Relaxed structures: AlAu3O6

A uniaxial stress strained AlAu3O6 along [010]. Positive strain is tensile. Indices refer to the conventional cell of the ordered crystal (C2/m). The atoms and the rest of the lattice relaxed, so that the only stress is the imposed one.

AlAu3O6 (C2/m), relaxed in HSE06 (VASP):
{"group": "C2/m", "cell": {"a": 9.097, "b": 6.1, "c": 4.413, "beta": 90.65}, "sites": [["Al", "2b", 0, 0.5, 0], ["Au", "2a", 0, 0, 0], ["Au", "4f", 0.25, 0.25, 0.5], ["O", "4i", 0.1676, 0.5, 0.7255], ["O", "8j", 0.0846, 0.2604, 0.2093]]}

AlAu3O6 (C2/m), relaxed in PBEsol (GPAW):
{"group": "C2/m", "cell": {"a": 9.169, "b": 6.144, "c": 4.4, "beta": 90.16}, "sites": [["Al", "2b", 0, 0.5, 0], ["Au", "2a", 0, 0, 0], ["Au", "4f", 0.25, 0.25, 0.5], ["O", "4i", 0.1765, 0.5, 0.7519], ["O", "8j", 0.0767, 0.2635, 0.2245]]}

AlAu3O6 (C2/m), relaxed in r2SCAN (VASP):
{"group": "C2/m", "cell": {"a": 9.109, "b": 6.122, "c": 4.392, "beta": 90.14}, "sites": [["Al", "2b", 0, 0.5, 0], ["Au", "2a", 0, 0, 0], ["Au", "4f", 0.25, 0.25, 0.5], ["O", "4i", 0.172, 0.5, 0.7403], ["O", "8j", 0.0806, 0.2629, 0.2168]]}

AlAu3O6 (C2/m), -1% uniaxial strain along [010], relaxed in HSE06 (VASP) (doubtful: two programs disagree under PBEsol):
{"group": "C2/m", "cell": {"a": 9.145, "b": 6.039, "c": 4.423, "beta": 90.96}, "sites": [["Al", "2b", 0, 0.5, 0], ["Au", "2a", 0, 0, 0], ["Au", "4f", 0.25, 0.25, 0.5], ["O", "4i", 0.1687, 0.5, 0.7301], ["O", "8j", 0.0837, 0.2611, 0.2126]]}

AlAu3O6 (C2/m), -1% uniaxial strain along [010], relaxed in PBEsol (GPAW) (doubtful: two programs disagree under PBEsol):
{"group": "C2/m", "cell": {"a": 9.212, "b": 6.082, "c": 4.41, "beta": 90.43}, "sites": [["Al", "2b", 0, 0.5, 0], ["Au", "2a", 0, 0, 0], ["Au", "4f", 0.25, 0.25, 0.5], ["O", "4i", 0.1772, 0.5, 0.7561], ["O", "8j", 0.076, 0.264, 0.2276]]}

AlAu3O6 (C2/m), -1% uniaxial strain along [010], relaxed in r2SCAN (VASP) (doubtful: two programs disagree under PBEsol):
{"group": "C2/m", "cell": {"a": 9.155, "b": 6.06, "c": 4.401, "beta": 90.42}, "sites": [["Al", "2b", 0, 0.5, 0], ["Au", "2a", 0, 0, 0], ["Au", "4f", 0.25, 0.25, 0.5], ["O", "4i", 0.173, 0.5, 0.7449], ["O", "8j", 0.0797, 0.2634, 0.2201]]}

AlAu3O6 (C2/m), -0.5% uniaxial strain along [010], relaxed in HSE06 (VASP):
{"group": "C2/m", "cell": {"a": 9.12, "b": 6.07, "c": 4.418, "beta": 90.81}, "sites": [["Al", "2b", 0, 0.5, 0], ["Au", "2a", 0, 0, 0], ["Au", "4f", 0.25, 0.25, 0.5], ["O", "4i", 0.1681, 0.5, 0.7277], ["O", "8j", 0.0842, 0.2608, 0.2109]]}

AlAu3O6 (C2/m), -0.5% uniaxial strain along [010], relaxed in PBEsol (GPAW):
{"group": "C2/m", "cell": {"a": 9.191, "b": 6.113, "c": 4.405, "beta": 90.3}, "sites": [["Al", "2b", 0, 0.5, 0], ["Au", "2a", 0, 0, 0], ["Au", "4f", 0.25, 0.25, 0.5], ["O", "4i", 0.1769, 0.5, 0.7541], ["O", "8j", 0.0763, 0.2637, 0.2261]]}

AlAu3O6 (C2/m), -0.5% uniaxial strain along [010], relaxed in r2SCAN (VASP):
{"group": "C2/m", "cell": {"a": 9.132, "b": 6.091, "c": 4.397, "beta": 90.28}, "sites": [["Al", "2b", 0, 0.5, 0], ["Au", "2a", 0, 0, 0], ["Au", "4f", 0.25, 0.25, 0.5], ["O", "4i", 0.1725, 0.5, 0.7426], ["O", "8j", 0.0802, 0.2632, 0.2185]]}

AlAu3O6 (C2/m), +0.5% uniaxial strain along [010], relaxed in HSE06 (VASP) (doubtful: two programs disagree under PBEsol):
{"group": "C2/m", "cell": {"a": 9.077, "b": 6.131, "c": 4.404, "beta": 90.48}, "sites": [["Al", "2b", 0, 0.5, 0], ["Au", "2a", 0, 0, 0], ["Au", "4f", 0.25, 0.25, 0.5], ["O", "4i", 0.1674, 0.5, 0.7237], ["O", "8j", 0.0848, 0.2601, 0.2083]]}

AlAu3O6 (C2/m), +0.5% uniaxial strain along [010], relaxed in PBEsol (GPAW) (doubtful: two programs disagree under PBEsol):
{"group": "C2/m", "cell": {"a": 9.147, "b": 6.174, "c": 4.395, "beta": 90.03}, "sites": [["Al", "2b", 0, 0.5, 0], ["Au", "2a", 0, 0, 0], ["Au", "4f", 0.25, 0.25, 0.5], ["O", "4i", 0.1761, 0.5, 0.7497], ["O", "8j", 0.0771, 0.2632, 0.2229]]}

AlAu3O6 (C2/m), +0.5% uniaxial strain along [010], relaxed in r2SCAN (VASP) (doubtful: two programs disagree under PBEsol):
{"group": "C2/m", "cell": {"a": 9.085, "b": 6.152, "c": 4.388, "beta": 90.0}, "sites": [["Al", "2b", 0, 0.5, 0], ["Au", "2a", 0, 0, 0], ["Au", "4f", 0.25, 0.25, 0.5], ["O", "4i", 0.1715, 0.5, 0.2622], ["O", "8j", 0.0811, 0.2626, 0.7849]]}

AlAu3O6 (C2/m), +1% uniaxial strain along [010], relaxed in HSE06 (VASP) (doubtful: two programs disagree under PBEsol):
{"group": "C2/m", "cell": {"a": 9.047, "b": 6.161, "c": 4.402, "beta": 90.32}, "sites": [["Al", "2b", 0, 0.5, 0], ["Au", "2a", 0, 0, 0], ["Au", "4f", 0.25, 0.25, 0.5], ["O", "4i", 0.1663, 0.5, 0.7205], ["O", "8j", 0.0856, 0.2597, 0.2059]]}

AlAu3O6 (C2/m), +1% uniaxial strain along [010], relaxed in PBEsol (GPAW) (doubtful: two programs disagree under PBEsol):
{"group": "C2/m", "cell": {"a": 9.123, "b": 6.205, "c": 4.39, "beta": 90.13}, "sites": [["Al", "2b", 0, 0.5, 0], ["Au", "2a", 0, 0, 0], ["Au", "4f", 0.25, 0.25, 0.5], ["O", "4i", 0.1756, 0.5, 0.2528], ["O", "8j", 0.0776, 0.263, 0.7789]]}

AlAu3O6 (C2/m), +1% uniaxial strain along [010], relaxed in r2SCAN (VASP) (doubtful: two programs disagree under PBEsol):
{"group": "C2/m", "cell": {"a": 9.06, "b": 6.183, "c": 4.384, "beta": 90.16}, "sites": [["Al", "2b", 0, 0.5, 0], ["Au", "2a", 0, 0, 0], ["Au", "4f", 0.25, 0.25, 0.5], ["O", "4i", 0.1709, 0.5, 0.2646], ["O", "8j", 0.0816, 0.2623, 0.7866]]}

AlAu3O6 (C2/m), +1% uniaxial strain along [010], other dimensions held, relaxed in HSE06 (VASP):
{"group": "C2/m", "cell": {"a": 9.094, "b": 6.161, "c": 4.414, "beta": 90.64}, "sites": [["Al", "2b", 0, 0.5, 0], ["Au", "2a", 0, 0, 0], ["Au", "4f", 0.25, 0.25, 0.5], ["O", "4i", 0.1661, 0.5, 0.7195], ["O", "8j", 0.0859, 0.2598, 0.2055]]}

AlAu3O6 (C2/m), +1% uniaxial strain along [010], other dimensions held, relaxed in PBEsol (GPAW):
{"group": "C2/m", "cell": {"a": 9.169, "b": 6.205, "c": 4.4, "beta": 90.17}, "sites": [["Al", "2b", 0, 0.5, 0], ["Au", "2a", 0, 0, 0], ["Au", "4f", 0.25, 0.25, 0.5], ["O", "4i", 0.1751, 0.5, 0.7463], ["O", "8j", 0.0778, 0.263, 0.221]]}

AlAu3O6 (C2/m), +1% uniaxial strain along [010], other dimensions held, relaxed in r2SCAN (VASP):
{"group": "C2/m", "cell": {"a": 9.109, "b": 6.183, "c": 4.392, "beta": 90.14}, "sites": [["Al", "2b", 0, 0.5, 0], ["Au", "2a", 0, 0, 0], ["Au", "4f", 0.25, 0.25, 0.5], ["O", "4i", 0.1707, 0.5, 0.7347], ["O", "8j", 0.0817, 0.2623, 0.2133]]}
